Relaxed structures from a DFT study of a free-standing (111) film of 5 cation layers cut from monoclinic (P21/c) Hf0.5Zr0.5O2; Hf and Zr in alternate planes, at -1.5% biaxial strain, bare

They can include metastable forms, forms that only their symmetry keeps from distorting, and reference structures, such as a clean host or a free molecule. Many lattices were held, and may come from another functional. Learned potentials proposed many of the starting structures, and made any amorphous part.

A bulk crystal (2 Hf, 8 O and 2 Zr atoms), relaxed in r2SCAN+rVV10 with the lattice of the film's plane held:
12
Lattice="7.1855 0 0 -3.0829 6.6144 0 3.508 2.28 2.8555" pbc="T T T"
O -0.136 1.265 0.159
O 2.529 0.497 0.498
O 4.721 2.701 0.656
O 1.345 3.92 0.887
Zr 6.635 2.945 1.289
Zr 2.819 2.471 1.362
Hf 4.789 6.432 1.501
Hf 0.964 5.951 1.571
O 6.251 4.995 1.963
O 2.89 6.177 2.161
O 5.073 8.389 2.382
O 7.783 7.623 2.704

A film (10 Hf, 40 O and 10 Zr atoms), relaxed in r2SCAN+rVV10:
60
Lattice="7.1855 0 0 -3.0829 6.6144 0 0 0 27.7" pbc="T T F"
O -1.192 6.05 7
O -0.404 1.297 7.317
O 1.673 5.375 7.273
O 3.35 2.116 7.523
Zr 5.045 0.733 8.02
Zr 1.527 1.107 7.967
Hf -0.203 4.831 8.24
Hf 3.061 4.112 8.302
O 1.165 3.244 8.648
O 5.096 4.12 8.686
O 0.064 6.604 9.17
O 2.965 5.909 9.324
O 5.364 1.676 9.817
O 1.007 1.007 10.051
O 3.141 3.367 10.236
O -0.225 4.413 10.457
Zr 5.113 3.421 10.81
Zr 1.26 2.959 10.913
Hf 6.338 0.285 11.069
Hf -0.566 6.448 11.176
O -2.447 5.48 11.522
O 1.388 6.533 11.729
O -0.555 2.239 11.936
O 2.221 1.535 12.22
O 1.775 3.987 12.63
O 4.509 3.25 12.904
O -0.503 5.532 13.128
O 6.408 0.036 13.335
Zr 1.44 5.674 13.733
Zr -2.388 5.194 13.787
Hf 2.666 2.564 13.937
Hf 6.019 2.076 13.986
O 4.126 1.121 14.378
O 0.784 2.205 14.555
O 2.954 4.488 14.839
O -1.457 3.757 15.095
O -1.907 6.207 15.511
O 0.828 5.498 15.806
O 6.078 1.206 15.951
O 2.71 2.289 16.196
Zr 0.832 1.304 16.547
Zr 4.209 0.856 16.646
Hf -0.984 4.785 16.81
Hf 2.347 4.323 16.914
O 0.49 3.358 17.268
O 4.33 4.36 17.457
O 2.354 0.111 17.69
O 2.156 6.079 17.885
O 4.516 1.825 18.407
O 0.218 1.138 18.576
O 2.377 3.652 18.987
O -0.908 4.525 19.083
Zr 4.4 3.633 19.441
Zr 0.506 2.921 19.526
Hf 1.844 0.007 19.722
Hf 5.513 0.398 19.671
O 4.109 5.676 20.203
O 0.686 6.429 20.357
O 5.798 2.341 20.463
O 1.549 1.71 20.7
